Relaxed structures from a DFT study of SiBr2I2 adsorbed on Si-terminated tetragonal MoSi2(112)

They can include metastable forms and reference structures, such as a clean host or a free molecule. Learned potentials proposed many of the starting structures, and made any amorphous part.

A slab (Br2I2Mo24Si61), relaxed in rev-vdW-DF2 with the first 48 atoms held:
89
Lattice="12.8556 0 0 -3.222 9.6417 0 0 0 27.5" pbc="T T F"
Si 3.178 3.18 6
Si 9.606 3.18 6
Si -0.039 6.394 6
Si 6.389 6.394 6
Si 3.172 9.608 6
Si 9.6 9.608 6
Si 5.609 2.397 6.673
Si 12.036 2.397 6.673
Si 2.392 5.611 6.673
Si 8.82 5.611 6.673
Si -0.825 8.825 6.673
Si 5.603 8.825 6.673
Mo 1.581 1.583 7.321
Mo 8.009 1.583 7.321
Mo 4.793 4.797 7.321
Mo 11.22 4.797 7.321
Mo 1.576 8.011 7.321
Mo 8.004 8.011 7.321
Si 3.982 0.769 7.968
Si 10.41 0.769 7.968
Si 0.765 3.983 7.968
Si 7.193 3.983 7.968
Si 3.977 7.197 7.968
Si 10.404 7.197 7.968
Si 3.196 3.199 8.641
Si 9.624 3.199 8.641
Si -0.02 6.413 8.641
Si 6.407 6.413 8.641
Si 3.191 9.627 8.641
Si 9.619 9.627 8.641
Mo 5.597 2.385 9.289
Mo 12.024 2.385 9.289
Mo 2.38 5.599 9.289
Mo 8.808 5.599 9.289
Mo -0.836 8.813 9.289
Mo 5.591 8.813 9.289
Si 1.57 1.571 9.937
Si 7.997 1.571 9.937
Si 4.781 4.785 9.937
Si 11.209 4.785 9.937
Si 1.564 7.999 9.937
Si 7.992 7.999 9.937
Si 4 0.787 10.609
Si 10.428 0.787 10.609
Si 0.784 4.001 10.609
Si 7.212 4.001 10.609
Si 3.995 7.215 10.609
Si 10.423 7.215 10.609
Mo 3.188 3.188 11.261
Mo 9.617 3.19 11.262
Mo -0.03 6.402 11.258
Mo 6.403 6.403 11.267
Mo 3.183 9.62 11.263
Mo 9.611 9.617 11.262
Si 12.038 2.405 11.849
Si 2.387 5.621 11.833
Si 5.603 8.838 11.831
Si 5.609 2.402 11.859
Si 8.822 5.614 11.854
Si -0.822 8.828 11.859
Si 1.592 1.569 12.73
Si 8.016 1.575 12.735
Si 4.804 4.783 12.729
Si 11.229 4.785 12.733
Si 1.581 7.998 12.74
Si 8.02 7.998 12.725
Mo 4.024 0.807 13.169
Mo 10.452 0.807 13.168
Mo 0.808 4.022 13.172
Mo 7.235 4.02 13.171
Mo -2.409 7.235 13.171
Mo 4.019 7.237 13.151
Si 3.225 3.146 13.856
Si 9.649 3.154 13.86
Si 0.002 6.37 13.854
Si 6.426 6.36 13.869
Si 3.214 9.577 13.864
Si 9.645 9.579 13.86
Si -0.611 2.303 14.326
Si 2.619 5.511 14.289
Si 9.02 5.524 14.335
Si 5.807 8.726 14.289
Si 5.809 2.305 14.352
Si -0.618 8.734 14.357
I 1.775 7.963 17.159
I 4.596 4.992 17.258
Br 5.513 8.69 17.485
Si 3.927 7.213 18.098
Br 3.841 7.181 20.317

A slab (Br2I2Mo24Si61), relaxed in rev-vdW-DF2 with the first 48 atoms held:
89
Lattice="12.8556 0 0 -3.222 9.6417 0 0 0 27.5" pbc="T T F"
Si 3.178 3.18 6
Si 9.606 3.18 6
Si -0.039 6.394 6
Si 6.389 6.394 6
Si 3.172 9.608 6
Si 9.6 9.608 6
Si 5.609 2.397 6.673
Si 12.036 2.397 6.673
Si 2.392 5.611 6.673
Si 8.82 5.611 6.673
Si -0.825 8.825 6.673
Si 5.603 8.825 6.673
Mo 1.581 1.583 7.321
Mo 8.009 1.583 7.321
Mo 4.793 4.797 7.321
Mo 11.22 4.797 7.321
Mo 1.576 8.011 7.321
Mo 8.004 8.011 7.321
Si 3.982 0.769 7.968
Si 10.41 0.769 7.968
Si 0.765 3.983 7.968
Si 7.193 3.983 7.968
Si 3.977 7.197 7.968
Si 10.404 7.197 7.968
Si 3.196 3.199 8.641
Si 9.624 3.199 8.641
Si -0.02 6.413 8.641
Si 6.407 6.413 8.641
Si 3.191 9.627 8.641
Si 9.619 9.627 8.641
Mo 5.597 2.385 9.289
Mo 12.024 2.385 9.289
Mo 2.38 5.599 9.289
Mo 8.808 5.599 9.289
Mo -0.836 8.813 9.289
Mo 5.591 8.813 9.289
Si 1.57 1.571 9.937
Si 7.997 1.571 9.937
Si 4.781 4.785 9.937
Si 11.209 4.785 9.937
Si 1.564 7.999 9.937
Si 7.992 7.999 9.937
Si 4 0.787 10.609
Si 10.428 0.787 10.609
Si 0.784 4.001 10.609
Si 7.212 4.001 10.609
Si 3.995 7.215 10.609
Si 10.423 7.215 10.609
Mo 3.186 3.188 11.257
Mo 9.62 3.189 11.27
Mo -0.027 6.401 11.262
Mo 6.4 6.405 11.263
Mo 3.183 9.617 11.264
Mo 9.611 9.617 11.263
Si 5.602 2.407 11.834
Si 8.816 5.626 11.823
Si -0.822 8.832 11.848
Si 12.038 2.4 11.853
Si 2.394 5.614 11.862
Si 5.604 8.829 11.857
Si 1.591 1.57 12.73
Si 8.02 1.567 12.725
Si 4.794 4.785 12.739
Si 11.241 4.785 12.72
Si 1.588 7.995 12.733
Si 8.013 8 12.736
Mo 4.023 0.808 13.173
Mo 10.452 0.806 13.175
Mo 0.807 4.021 13.173
Mo 7.233 4.021 13.153
Mo -2.409 7.234 13.168
Mo 4.019 7.235 13.166
Si 9.639 3.137 13.869
Si 3.218 3.157 13.851
Si 0.008 6.364 13.861
Si 6.431 6.357 13.863
Si 3.218 9.572 13.864
Si 9.643 9.575 13.861
Si -0.601 2.298 14.333
Si 5.833 2.301 14.287
Si 9.049 5.488 14.282
Si -0.618 8.73 14.323
Si 5.815 8.722 14.342
Si 2.603 5.518 14.369
I 4.865 4.968 17.081
I 8.842 5.625 17.347
Br 7.431 2.074 17.473
Si 6.955 4.161 18.114
Br 6.876 4.23 20.337

A slab (Br2I2Mo24Si61), relaxed in rev-vdW-DF2 with the first 48 atoms held:
89
Lattice="12.8556 0 0 -3.222 9.6417 0 0 0 27.5" pbc="T T F"
Si 3.178 3.18 6
Si 9.606 3.18 6
Si -0.039 6.394 6
Si 6.389 6.394 6
Si 3.172 9.608 6
Si 9.6 9.608 6
Si 5.609 2.397 6.673
Si 12.036 2.397 6.673
Si 2.392 5.611 6.673
Si 8.82 5.611 6.673
Si -0.825 8.825 6.673
Si 5.603 8.825 6.673
Mo 1.581 1.583 7.321
Mo 8.009 1.583 7.321
Mo 4.793 4.797 7.321
Mo 11.22 4.797 7.321
Mo 1.576 8.011 7.321
Mo 8.004 8.011 7.321
Si 3.982 0.769 7.968
Si 10.41 0.769 7.968
Si 0.765 3.983 7.968
Si 7.193 3.983 7.968
Si 3.977 7.197 7.968
Si 10.404 7.197 7.968
Si 3.196 3.199 8.641
Si 9.624 3.199 8.641
Si -0.02 6.413 8.641
Si 6.407 6.413 8.641
Si 3.191 9.627 8.641
Si 9.619 9.627 8.641
Mo 5.597 2.385 9.289
Mo 12.024 2.385 9.289
Mo 2.38 5.599 9.289
Mo 8.808 5.599 9.289
Mo -0.836 8.813 9.289
Mo 5.591 8.813 9.289
Si 1.57 1.571 9.937
Si 7.997 1.571 9.937
Si 4.781 4.785 9.937
Si 11.209 4.785 9.937
Si 1.564 7.999 9.937
Si 7.992 7.999 9.937
Si 4 0.787 10.609
Si 10.428 0.787 10.609
Si 0.784 4.001 10.609
Si 7.212 4.001 10.609
Si 3.995 7.215 10.609
Si 10.423 7.215 10.609
Mo 3.188 3.193 11.263
Mo 9.617 3.189 11.262
Mo -0.028 6.402 11.261
Mo 6.4 6.404 11.262
Mo 3.186 9.617 11.267
Mo 9.609 9.616 11.258
Si 5.608 2.41 11.831
Si 8.821 5.619 11.849
Si -0.83 8.835 11.833
Si 12.039 2.4 11.859
Si 2.393 5.615 11.859
Si 5.605 8.828 11.854
Si 1.586 1.571 12.74
Si 8.025 1.571 12.725
Si 4.8 4.789 12.735
Si 11.231 4.782 12.73
Si 1.587 7.997 12.729
Si 8.013 7.999 12.733
Mo 4.024 0.809 13.151
Mo 10.452 0.808 13.171
Mo 0.808 4.021 13.169
Mo 7.235 4.021 13.168
Mo -2.409 7.236 13.172
Mo 4.018 7.234 13.171
Si 3.219 3.15 13.864
Si 9.651 3.151 13.86
Si 0.008 6.359 13.856
Si 6.433 6.368 13.859
Si 3.209 9.574 13.869
Si 9.641 9.584 13.854
Si 5.812 2.299 14.289
Si 9.028 5.517 14.326
Si -0.598 8.726 14.29
Si 5.803 8.739 14.335
Si -0.613 2.306 14.357
Si 2.591 5.52 14.352
I 1.783 1.518 17.164
I 1.396 8.202 17.253
Br 5.517 2.262 17.487
Si 3.939 0.776 18.098
Br 3.856 0.74 20.318

A slab (Br2I2Mo24Si61), relaxed in rev-vdW-DF2 with the first 48 atoms held:
89
Lattice="12.8556 0 0 -3.222 9.6417 0 0 0 27.5" pbc="T T F"
Si 3.178 3.18 6
Si 9.606 3.18 6
Si -0.039 6.394 6
Si 6.389 6.394 6
Si 3.172 9.608 6
Si 9.6 9.608 6
Si 5.609 2.397 6.673
Si 12.036 2.397 6.673
Si 2.392 5.611 6.673
Si 8.82 5.611 6.673
Si -0.825 8.825 6.673
Si 5.603 8.825 6.673
Mo 1.581 1.583 7.321
Mo 8.009 1.583 7.321
Mo 4.793 4.797 7.321
Mo 11.22 4.797 7.321
Mo 1.576 8.011 7.321
Mo 8.004 8.011 7.321
Si 3.982 0.769 7.968
Si 10.41 0.769 7.968
Si 0.765 3.983 7.968
Si 7.193 3.983 7.968
Si 3.977 7.197 7.968
Si 10.404 7.197 7.968
Si 3.196 3.199 8.641
Si 9.624 3.199 8.641
Si -0.02 6.413 8.641
Si 6.407 6.413 8.641
Si 3.191 9.627 8.641
Si 9.619 9.627 8.641
Mo 5.597 2.385 9.289
Mo 12.024 2.385 9.289
Mo 2.38 5.599 9.289
Mo 8.808 5.599 9.289
Mo -0.836 8.813 9.289
Mo 5.591 8.813 9.289
Si 1.57 1.571 9.937
Si 7.997 1.571 9.937
Si 4.781 4.785 9.937
Si 11.209 4.785 9.937
Si 1.564 7.999 9.937
Si 7.992 7.999 9.937
Si 4 0.787 10.609
Si 10.428 0.787 10.609
Si 0.784 4.001 10.609
Si 7.212 4.001 10.609
Si 3.995 7.215 10.609
Si 10.423 7.215 10.609
Mo 3.188 3.188 11.262
Mo 9.615 3.192 11.264
Mo -0.027 6.404 11.262
Mo 6.399 6.401 11.26
Mo 3.182 9.616 11.263
Mo 9.614 9.617 11.269
Si 12.033 2.413 11.823
Si 2.393 5.62 11.848
Si 5.597 8.834 11.834
Si 5.609 2.401 11.854
Si 8.821 5.614 11.863
Si -0.822 8.825 11.855
Si 1.6 1.572 12.719
Si 8.017 1.57 12.739
Si 4.802 4.781 12.729
Si 11.226 4.788 12.742
Si 1.585 7.999 12.733
Si 8.016 7.994 12.723
Mo 4.022 0.807 13.171
Mo 10.451 0.808 13.154
Mo 0.809 4.019 13.168
Mo 7.235 4.02 13.171
Mo -2.409 7.233 13.169
Mo 4.02 7.235 13.173
Si 3.222 3.15 13.86
Si 9.648 3.151 13.864
Si 0.006 6.366 13.86
Si 6.436 6.356 13.854
Si 3.213 9.579 13.862
Si 9.636 9.568 13.867
Si -0.6 2.284 14.282
Si 5.814 2.307 14.341
Si 2.603 5.513 14.324
Si -0.627 8.737 14.337
Si 5.843 8.718 14.286
Si 9.017 5.521 14.365
I 8.219 8.027 17.116
Br 8.535 0.938 17.428
I -0.772 2.349 17.383
Si 10.603 0.473 18.117
Br 10.629 0.381 20.338

A slab (Br2I2Mo24Si61), relaxed in rev-vdW-DF2 with the first 48 atoms held:
89
Lattice="12.8556 0 0 -3.222 9.6417 0 0 0 27.5" pbc="T T F"
Si 3.178 3.18 6
Si 9.606 3.18 6
Si -0.039 6.394 6
Si 6.389 6.394 6
Si 3.172 9.608 6
Si 9.6 9.608 6
Si 5.609 2.397 6.673
Si 12.036 2.397 6.673
Si 2.392 5.611 6.673
Si 8.82 5.611 6.673
Si -0.825 8.825 6.673
Si 5.603 8.825 6.673
Mo 1.581 1.583 7.321
Mo 8.009 1.583 7.321
Mo 4.793 4.797 7.321
Mo 11.22 4.797 7.321
Mo 1.576 8.011 7.321
Mo 8.004 8.011 7.321
Si 3.982 0.769 7.968
Si 10.41 0.769 7.968
Si 0.765 3.983 7.968
Si 7.193 3.983 7.968
Si 3.977 7.197 7.968
Si 10.404 7.197 7.968
Si 3.196 3.199 8.641
Si 9.624 3.199 8.641
Si -0.02 6.413 8.641
Si 6.407 6.413 8.641
Si 3.191 9.627 8.641
Si 9.619 9.627 8.641
Mo 5.597 2.385 9.289
Mo 12.024 2.385 9.289
Mo 2.38 5.599 9.289
Mo 8.808 5.599 9.289
Mo -0.836 8.813 9.289
Mo 5.591 8.813 9.289
Si 1.57 1.571 9.937
Si 7.997 1.571 9.937
Si 4.781 4.785 9.937
Si 11.209 4.785 9.937
Si 1.564 7.999 9.937
Si 7.992 7.999 9.937
Si 4 0.787 10.609
Si 10.428 0.787 10.609
Si 0.784 4.001 10.609
Si 7.212 4.001 10.609
Si 3.995 7.215 10.609
Si 10.423 7.215 10.609
Mo 3.2 3.192 11.263
Mo 9.616 3.191 11.263
Mo -0.03 6.412 11.267
Mo 6.403 6.402 11.26
Mo 3.188 9.617 11.26
Mo 9.614 9.619 11.266
Si 5.612 2.401 11.841
Si 12.034 2.402 11.841
Si 2.393 5.62 11.833
Si 8.813 5.622 11.848
Si -0.824 8.826 11.839
Si 5.602 8.832 11.847
Si 1.592 1.573 12.742
Si 8.015 1.569 12.727
Si 4.802 4.791 12.726
Si 11.237 4.776 12.717
Si 8.01 7.996 12.733
Si 1.575 7.995 12.755
Mo 0.803 4.005 13.12
Mo 4.016 0.794 13.155
Mo 10.449 0.803 13.168
Mo 7.232 4.017 13.175
Mo -2.414 7.235 13.172
Mo 4.007 7.224 13.16
Si 3.186 3.15 13.864
Si 9.651 3.122 13.862
Si -0.03 6.32 13.898
Si 6.419 6.357 13.864
Si 3.202 9.569 13.864
Si 9.636 9.575 13.857
Si 5.749 2.322 14.296
Si 9.085 5.481 14.309
Si 5.784 8.741 14.307
Si -0.557 2.283 14.392
Si 2.534 5.531 14.356
Si -0.605 8.711 14.392
Si -0.266 5.654 16.825
Br 2.263 5.595 16.859
I -0.562 2.578 16.953
I -0.516 8.627 16.987
Br -0.549 5.584 19.116
